Relaxed structures from a DFT study of WI4 adsorbed on Si-terminated tetragonal WSi2(112)

They can include metastable forms and reference structures, such as a clean host or a free molecule. Learned potentials proposed many of the starting structures, and made any amorphous part.

A slab (I4Si60W25), relaxed in rev-vdW-DF2 with the first 48 atoms held:
89
Lattice="12.8777 0 0 -3.2607 9.6582 0 0 0 25" pbc="T T F"
Si 3.079 3.092 6
Si 9.518 3.092 6
Si -0.154 6.311 6
Si 6.285 6.311 6
Si 3.051 9.531 6
Si 9.49 9.531 6
Si 5.51 2.3 6.67
Si 11.949 2.3 6.67
Si 2.276 5.519 6.67
Si 8.715 5.519 6.67
Si -0.957 8.739 6.67
Si 5.482 8.739 6.67
W 1.479 1.485 7.322
W 7.918 1.485 7.322
W 4.685 4.705 7.322
W 11.124 4.705 7.322
W 1.451 7.924 7.322
W 7.89 7.924 7.322
Si 3.887 0.671 7.973
Si 10.326 0.671 7.973
Si 0.654 3.89 7.973
Si 7.093 3.89 7.973
Si 3.86 7.109 7.973
Si 10.299 7.109 7.973
Si 3.085 3.098 8.643
Si 9.524 3.098 8.643
Si -0.148 6.317 8.643
Si 6.29 6.317 8.643
Si 3.057 9.537 8.643
Si 9.496 9.537 8.643
W 5.493 2.283 9.294
W 11.932 2.283 9.294
W 2.26 5.503 9.294
W 8.699 5.503 9.294
W -0.973 8.722 9.294
W 5.465 8.722 9.294
Si 1.462 1.468 9.946
Si 7.901 1.468 9.946
Si 4.668 4.688 9.946
Si 11.107 4.688 9.946
Si 1.435 7.907 9.946
Si 7.874 7.907 9.946
Si 3.893 0.676 10.616
Si 10.332 0.676 10.616
Si 0.66 3.896 10.616
Si 7.099 3.896 10.616
Si 3.866 7.115 10.616
Si 10.304 7.115 10.616
W 3.077 3.095 11.277
W 9.505 3.09 11.254
W -0.141 6.308 11.271
W 6.277 6.309 11.252
W 3.059 9.533 11.28
W 9.463 9.529 11.282
Si 5.516 2.302 11.874
Si 11.926 2.299 11.908
Si 2.277 5.512 11.874
Si 8.732 5.5 11.864
Si -0.95 8.737 11.877
Si 5.472 8.732 11.876
Si 4.639 4.696 12.746
Si 1.411 7.91 12.737
Si 7.857 7.89 12.672
Si 1.423 1.441 12.796
Si 7.88 1.502 12.764
Si 11.105 4.69 12.757
W 10.357 7.132 13.14
W 3.92 0.707 13.177
W 10.319 0.709 13.232
W 0.676 3.905 13.194
W 7.129 3.935 13.2
W 3.894 7.152 13.2
Si 6.2 6.318 13.85
Si 2.998 3.088 13.901
Si 9.492 3.164 13.875
Si -0.229 6.305 13.915
Si 9.497 9.407 13.919
Si 2.956 9.543 13.87
Si 2.152 5.756 14.343
Si 5.368 2.575 14.356
Si 8.509 5.98 14.396
Si 11.899 2.52 14.537
Si -1.062 9.045 14.467
Si 5.26 9.105 14.477
W 11.087 0.338 15.631
I 8.088 7.327 16.761
I 1.088 0.34 16.864
I 5.182 9.575 17.049
I 10.889 2.755 17.129

A slab (I4Si60W25), relaxed in rev-vdW-DF2 with the first 48 atoms held:
89
Lattice="12.8777 0 0 -3.2607 9.6582 0 0 0 25" pbc="T T F"
Si 3.079 3.092 6
Si 9.518 3.092 6
Si -0.154 6.311 6
Si 6.285 6.311 6
Si 3.051 9.531 6
Si 9.49 9.531 6
Si 5.51 2.3 6.67
Si 11.949 2.3 6.67
Si 2.276 5.519 6.67
Si 8.715 5.519 6.67
Si -0.957 8.739 6.67
Si 5.482 8.739 6.67
W 1.479 1.485 7.322
W 7.918 1.485 7.322
W 4.685 4.705 7.322
W 11.124 4.705 7.322
W 1.451 7.924 7.322
W 7.89 7.924 7.322
Si 3.887 0.671 7.973
Si 10.326 0.671 7.973
Si 0.654 3.89 7.973
Si 7.093 3.89 7.973
Si 3.86 7.109 7.973
Si 10.299 7.109 7.973
Si 3.085 3.098 8.643
Si 9.524 3.098 8.643
Si -0.148 6.317 8.643
Si 6.29 6.317 8.643
Si 3.057 9.537 8.643
Si 9.496 9.537 8.643
W 5.493 2.283 9.294
W 11.932 2.283 9.294
W 2.26 5.503 9.294
W 8.699 5.503 9.294
W -0.973 8.722 9.294
W 5.465 8.722 9.294
Si 1.462 1.468 9.946
Si 7.901 1.468 9.946
Si 4.668 4.688 9.946
Si 11.107 4.688 9.946
Si 1.435 7.907 9.946
Si 7.874 7.907 9.946
Si 3.893 0.676 10.616
Si 10.332 0.676 10.616
Si 0.66 3.896 10.616
Si 7.099 3.896 10.616
Si 3.866 7.115 10.616
Si 10.304 7.115 10.616
W 3.077 3.093 11.281
W 9.515 3.074 11.268
W -0.166 6.316 11.327
W 6.278 6.306 11.259
W 3.044 9.537 11.278
W 9.494 9.527 11.322
Si 5.53 2.308 11.865
Si 11.961 2.278 11.89
Si 2.258 5.529 11.876
Si 8.698 5.475 11.862
Si -0.967 8.737 11.924
Si 5.479 8.741 11.88
Si 4.646 4.692 12.727
Si 11.086 4.659 12.7
Si 7.836 7.921 12.713
Si 1.44 1.469 12.785
Si 7.904 1.476 12.757
Si 1.427 7.911 12.759
W 10.278 7.081 13.106
W 3.945 0.738 13.178
W 10.379 0.692 13.211
W 0.693 3.927 13.188
W 7.129 3.937 13.225
W 3.865 7.147 13.171
Si 6.169 6.331 13.841
Si 3.044 3.104 13.88
Si 9.467 3.115 13.896
Si 3.005 9.536 13.885
Si -0.231 6.271 14.031
Si 9.481 9.437 14.036
Si 5.457 2.495 14.351
Si 11.807 2.609 14.385
Si 8.473 5.949 14.426
Si 5.35 8.984 14.379
Si 2.402 5.513 14.497
Si -0.677 9.107 14.693
W -2.1 7.382 15.529
I 8.216 7.185 16.844
I -1.573 5.069 16.922
I 2.542 5.514 16.997
I -0.952 9.198 17.462

A slab (I4Si60W25), relaxed in rev-vdW-DF2 with the first 48 atoms held:
89
Lattice="12.8777 0 0 -3.2607 9.6582 0 0 0 25" pbc="T T F"
Si 3.079 3.092 6
Si 9.518 3.092 6
Si -0.154 6.311 6
Si 6.285 6.311 6
Si 3.051 9.531 6
Si 9.49 9.531 6
Si 5.51 2.3 6.67
Si 11.949 2.3 6.67
Si 2.276 5.519 6.67
Si 8.715 5.519 6.67
Si -0.957 8.739 6.67
Si 5.482 8.739 6.67
W 1.479 1.485 7.322
W 7.918 1.485 7.322
W 4.685 4.705 7.322
W 11.124 4.705 7.322
W 1.451 7.924 7.322
W 7.89 7.924 7.322
Si 3.887 0.671 7.973
Si 10.326 0.671 7.973
Si 0.654 3.89 7.973
Si 7.093 3.89 7.973
Si 3.86 7.109 7.973
Si 10.299 7.109 7.973
Si 3.085 3.098 8.643
Si 9.524 3.098 8.643
Si -0.148 6.317 8.643
Si 6.29 6.317 8.643
Si 3.057 9.537 8.643
Si 9.496 9.537 8.643
W 5.493 2.283 9.294
W 11.932 2.283 9.294
W 2.26 5.503 9.294
W 8.699 5.503 9.294
W -0.973 8.722 9.294
W 5.465 8.722 9.294
Si 1.462 1.468 9.946
Si 7.901 1.468 9.946
Si 4.668 4.688 9.946
Si 11.107 4.688 9.946
Si 1.435 7.907 9.946
Si 7.874 7.907 9.946
Si 3.893 0.676 10.616
Si 10.332 0.676 10.616
Si 0.66 3.896 10.616
Si 7.099 3.896 10.616
Si 3.866 7.115 10.616
Si 10.304 7.115 10.616
W 3.088 3.096 11.322
W 9.515 3.089 11.265
W -0.161 6.319 11.287
W 6.282 6.315 11.27
W 3.047 9.518 11.263
W 9.482 9.527 11.255
Si 5.497 2.291 11.905
Si 11.932 2.291 11.875
Si 2.276 5.513 11.876
Si 8.725 5.525 11.868
Si -0.951 8.729 11.86
Si 5.474 8.726 11.87
Si 1.415 1.46 12.728
Si 7.888 1.46 12.719
Si 4.688 4.708 12.717
Si 1.419 7.939 12.749
Si 7.845 7.899 12.743
Si 11.083 4.694 12.762
W 0.659 3.916 13.148
W 7.144 3.922 13.139
W 3.921 0.693 13.189
W 10.344 0.703 13.19
W 3.877 7.134 13.193
W 10.332 7.154 13.206
Si 9.397 9.53 13.842
Si 9.453 3.094 13.887
Si -0.205 6.308 13.911
Si 6.217 6.28 13.904
Si 2.983 9.512 13.943
Si 2.924 3.047 13.97
Si 8.614 5.705 14.347
Si 5.401 8.898 14.348
Si 5.689 2.311 14.417
Si 11.835 2.551 14.382
Si 2.125 5.717 14.428
Si -1.131 9.076 14.399
W 3.937 2.298 16.075
I 1.71 0.69 16.785
I 5.326 0.022 16.925
I 2.277 4.545 16.889
I 5.791 3.882 17.273

A slab (I4Si60W25), relaxed in rev-vdW-DF2 with the first 48 atoms held:
89
Lattice="12.8777 0 0 -3.2607 9.6582 0 0 0 25" pbc="T T F"
Si 3.079 3.092 6
Si 9.518 3.092 6
Si -0.154 6.311 6
Si 6.285 6.311 6
Si 3.051 9.531 6
Si 9.49 9.531 6
Si 5.51 2.3 6.67
Si 11.949 2.3 6.67
Si 2.276 5.519 6.67
Si 8.715 5.519 6.67
Si -0.957 8.739 6.67
Si 5.482 8.739 6.67
W 1.479 1.485 7.322
W 7.918 1.485 7.322
W 4.685 4.705 7.322
W 11.124 4.705 7.322
W 1.451 7.924 7.322
W 7.89 7.924 7.322
Si 3.887 0.671 7.973
Si 10.326 0.671 7.973
Si 0.654 3.89 7.973
Si 7.093 3.89 7.973
Si 3.86 7.109 7.973
Si 10.299 7.109 7.973
Si 3.085 3.098 8.643
Si 9.524 3.098 8.643
Si -0.148 6.317 8.643
Si 6.29 6.317 8.643
Si 3.057 9.537 8.643
Si 9.496 9.537 8.643
W 5.493 2.283 9.294
W 11.932 2.283 9.294
W 2.26 5.503 9.294
W 8.699 5.503 9.294
W -0.973 8.722 9.294
W 5.465 8.722 9.294
Si 1.462 1.468 9.946
Si 7.901 1.468 9.946
Si 4.668 4.688 9.946
Si 11.107 4.688 9.946
Si 1.435 7.907 9.946
Si 7.874 7.907 9.946
Si 3.893 0.676 10.616
Si 10.332 0.676 10.616
Si 0.66 3.896 10.616
Si 7.099 3.896 10.616
Si 3.866 7.115 10.616
Si 10.304 7.115 10.616
W 3.088 3.096 11.323
W 9.516 3.089 11.265
W -0.161 6.319 11.287
W 6.282 6.315 11.27
W 3.047 9.518 11.262
W 9.482 9.527 11.255
Si 5.497 2.291 11.906
Si 11.932 2.29 11.874
Si 2.276 5.513 11.875
Si 8.725 5.524 11.868
Si -0.951 8.729 11.859
Si 5.473 8.726 11.87
Si 1.416 1.459 12.727
Si 7.888 1.459 12.719
Si 4.688 4.707 12.717
Si 1.419 7.939 12.748
Si 7.846 7.899 12.743
Si 11.083 4.694 12.762
W 0.661 3.916 13.149
W 7.144 3.922 13.141
W 3.92 0.692 13.187
W 10.344 0.703 13.19
W 3.878 7.134 13.192
W 10.332 7.154 13.206
Si 9.398 9.53 13.843
Si 9.453 3.093 13.887
Si -0.203 6.309 13.911
Si 6.219 6.281 13.903
Si 2.983 9.51 13.948
Si 2.924 3.043 13.973
Si 8.617 5.702 14.347
Si 5.407 8.89 14.348
Si 5.694 2.305 14.416
Si 11.837 2.55 14.382
Si 2.129 5.713 14.426
Si -1.127 9.069 14.398
W 3.942 2.287 16.074
I 1.715 0.686 16.784
I 2.304 4.551 16.887
I 2.063 9.651 16.907
I 5.806 3.834 17.305

A slab (I4Si60W25), relaxed in rev-vdW-DF2 with the first 48 atoms held:
89
Lattice="12.8777 0 0 -3.2607 9.6582 0 0 0 25" pbc="T T F"
Si 3.079 3.092 6
Si 9.518 3.092 6
Si -0.154 6.311 6
Si 6.285 6.311 6
Si 3.051 9.531 6
Si 9.49 9.531 6
Si 5.51 2.3 6.67
Si 11.949 2.3 6.67
Si 2.276 5.519 6.67
Si 8.715 5.519 6.67
Si -0.957 8.739 6.67
Si 5.482 8.739 6.67
W 1.479 1.485 7.322
W 7.918 1.485 7.322
W 4.685 4.705 7.322
W 11.124 4.705 7.322
W 1.451 7.924 7.322
W 7.89 7.924 7.322
Si 3.887 0.671 7.973
Si 10.326 0.671 7.973
Si 0.654 3.89 7.973
Si 7.093 3.89 7.973
Si 3.86 7.109 7.973
Si 10.299 7.109 7.973
Si 3.085 3.098 8.643
Si 9.524 3.098 8.643
Si -0.148 6.317 8.643
Si 6.29 6.317 8.643
Si 3.057 9.537 8.643
Si 9.496 9.537 8.643
W 5.493 2.283 9.294
W 11.932 2.283 9.294
W 2.26 5.503 9.294
W 8.699 5.503 9.294
W -0.973 8.722 9.294
W 5.465 8.722 9.294
Si 1.462 1.468 9.946
Si 7.901 1.468 9.946
Si 4.668 4.688 9.946
Si 11.107 4.688 9.946
Si 1.435 7.907 9.946
Si 7.874 7.907 9.946
Si 3.893 0.676 10.616
Si 10.332 0.676 10.616
Si 0.66 3.896 10.616
Si 7.099 3.896 10.616
Si 3.866 7.115 10.616
Si 10.304 7.115 10.616
W 3.072 3.09 11.253
W 9.531 3.088 11.271
W -0.146 6.313 11.279
W 6.258 6.309 11.281
W 3.039 9.529 11.254
W 9.489 9.534 11.277
Si 5.527 2.28 11.865
Si 11.95 2.292 11.874
Si 2.266 5.513 11.876
Si 8.722 5.517 11.877
Si -0.95 8.741 11.874
Si 5.46 8.737 11.908
Si 1.434 1.477 12.746
Si 4.652 4.67 12.673
Si 11.083 4.69 12.738
Si 7.9 1.472 12.754
Si 1.413 7.941 12.763
Si 7.835 7.88 12.797
W 7.151 3.913 13.14
W 3.924 0.716 13.2
W 10.349 0.685 13.194
W 0.689 3.933 13.201
W 3.852 7.148 13.232
W 10.331 7.146 13.177
Si 2.994 3.098 13.851
Si 9.444 3.085 13.915
Si 6.292 6.187 13.919
Si -0.25 6.323 13.869
Si 9.41 9.526 13.902
Si 3.026 9.603 13.876
Si 11.825 2.536 14.343
Si 5.303 2.76 14.396
Si -1.097 9.012 14.356
Si 8.609 5.827 14.467
Si 2.054 5.886 14.477
Si 5.432 8.958 14.537
W 4.622 6.775 15.63
I 4.888 4.107 16.761
I 7.51 6.774 16.866
I 1.981 6.352 17.052
I 4.427 9.19 17.131
